Relaxed structures from a DFT study of these cases:
- Rh in place of one Al atom in the top plane of the Al/Ir-terminated IrAl(110) surface
- Rh in place of one Al atom 2.2 Å below the Al/Ir-terminated IrAl(110) surface
- Rh in place of one Al atom 4.4 Å below the Al/Ir-terminated IrAl(110) surface

They can include metastable forms, forms that only their symmetry keeps from distorting, and reference structures, such as a clean host or a free molecule. Many lattices were held, and may come from another functional. Learned potentials proposed many of the starting structures, and made any amorphous part.

A slab (23 Al, 24 Ir and 1 Rh atoms), relaxed in rev-vdW-DF2 with the first 16 atoms held:
48
Lattice="7.3646 0 0 -2.4549 6.9434 0 0 0 24.1" pbc="T T F"
Al 3.682 0 5.5
Ir 6.137 0.868 5.5
Al 1.227 1.736 5.5
Ir 3.682 2.604 5.5
Al -1.227 3.472 5.5
Ir 1.227 4.34 5.5
Al 3.682 5.207 5.5
Ir -1.227 6.075 5.5
Al 0 0 7.626
Ir 2.455 0.868 7.626
Al 4.91 1.736 7.626
Ir 0 2.604 7.626
Al 2.455 3.472 7.626
Ir 4.91 4.34 7.626
Al 0 5.207 7.626
Ir 2.455 6.075 7.626
Al 1.227 1.735 9.737
Ir 3.683 2.603 9.75
Al 6.137 3.471 9.737
Ir 1.227 4.339 9.75
Al 3.682 5.206 9.737
Al 1.227 6.942 9.737
Ir 6.138 0.866 9.756
Ir -1.229 6.075 9.756
Ir 2.457 0.868 11.855
Al 4.907 1.737 11.896
Ir 0.001 2.605 11.855
Al 2.455 3.47 11.893
Ir 4.909 4.336 11.855
Al 0.003 5.205 11.896
Ir 2.453 6.073 11.855
Al -2.455 6.942 11.905
Ir 6.123 0.877 13.951
Al 1.225 1.73 14.029
Ir 3.672 2.61 13.972
Al -1.227 3.47 14.026
Ir 1.237 4.331 13.972
Al 3.685 5.211 14.029
Ir -1.213 6.064 13.951
Al 1.227 6.942 14.026
Ir 2.419 0.811 16.02
Ir -0.04 2.549 16.019
Ir 4.949 4.39 16.019
Ir 2.49 6.129 16.02
Al 4.909 6.941 16.24
Al 4.817 1.799 16.301
Rh 2.454 3.47 16.269
Al 0.092 5.14 16.301

A slab (23 Al, 24 Ir and 1 Rh atoms), relaxed in rev-vdW-DF2 with the first 16 atoms held:
48
Lattice="7.3646 0 0 -2.4549 6.9434 0 0 0 24.1" pbc="T T F"
Al 3.682 0 5.5
Ir 6.137 0.868 5.5
Al 1.227 1.736 5.5
Ir 3.682 2.604 5.5
Al -1.227 3.472 5.5
Ir 1.227 4.34 5.5
Al 3.682 5.207 5.5
Ir -1.227 6.075 5.5
Al 0 0 7.626
Ir 2.455 0.868 7.626
Al 4.91 1.736 7.626
Ir 0 2.604 7.626
Al 2.455 3.472 7.626
Ir 4.91 4.34 7.626
Al 0 5.207 7.626
Ir 2.455 6.075 7.626
Ir 6.133 0.867 9.746
Al 1.232 1.732 9.735
Ir 3.683 2.599 9.746
Al -1.228 3.471 9.738
Ir 1.227 4.343 9.746
Al 3.677 5.21 9.735
Ir -1.224 6.075 9.746
Al 1.227 6.942 9.748
Ir 0.014 2.592 11.836
Ir 4.895 4.348 11.836
Ir 2.459 0.863 11.856
Al 4.922 1.753 11.925
Al 2.454 3.47 11.887
Al -0.013 5.188 11.925
Ir 2.45 6.077 11.856
Al 4.909 6.942 11.887
Ir 6.145 0.843 13.96
Al 1.196 1.756 14.043
Ir 3.656 2.603 13.961
Ir 1.253 4.338 13.961
Al 3.712 5.185 14.043
Ir -1.236 6.099 13.961
Al 1.227 6.942 14.047
Rh -1.228 3.471 14.075
Ir 2.437 0.881 16.043
Ir 2.473 6.063 16.043
Ir 0.052 2.567 16.105
Ir 4.858 4.376 16.105
Al 4.916 1.745 16.242
Al -0.006 5.199 16.243
Al 0 0 16.378
Al 2.455 3.472 16.378

A slab (23 Al, 24 Ir and 1 Rh atoms), relaxed in rev-vdW-DF2 with the first 16 atoms held:
48
Lattice="7.3646 0 0 -2.4549 6.9434 0 0 0 24.1" pbc="T T F"
Al 3.682 0 5.5
Ir 6.137 0.868 5.5
Al 1.227 1.736 5.5
Ir 3.682 2.604 5.5
Al -1.227 3.472 5.5
Ir 1.227 4.34 5.5
Al 3.682 5.207 5.5
Ir -1.227 6.075 5.5
Al 0 0 7.626
Ir 2.455 0.868 7.626
Al 4.91 1.736 7.626
Ir 0 2.604 7.626
Al 2.455 3.472 7.626
Ir 4.91 4.34 7.626
Al 0 5.207 7.626
Ir 2.455 6.075 7.626
Al 3.682 0 9.745
Ir 6.117 0.882 9.728
Ir 3.675 2.608 9.747
Al -1.227 3.471 9.745
Ir 1.234 4.335 9.747
Ir -1.207 6.061 9.728
Al 1.214 1.717 9.776
Al 3.695 5.226 9.776
Rh 0 0 11.906
Ir 2.491 0.884 11.883
Al 4.945 1.711 11.912
Ir 0.003 2.643 11.883
Al 2.455 3.472 11.912
Ir 4.907 4.3 11.882
Al -0.035 5.232 11.911
Ir 2.419 6.059 11.882
Ir 6.116 0.882 14.017
Ir 3.679 2.605 13.987
Ir 1.23 4.337 13.987
Ir -1.207 6.06 14.017
Al 1.216 1.72 14.052
Al -1.228 3.471 14.073
Al 3.693 5.222 14.052
Al 1.227 6.942 14.073
Ir 2.462 0.872 16.069
Ir 0.002 2.612 16.069
Ir 4.911 4.332 16.07
Ir 2.448 6.073 16.07
Al 0.001 0 16.304
Al 4.893 1.748 16.341
Al 2.456 3.472 16.31
Al 0.018 5.196 16.34
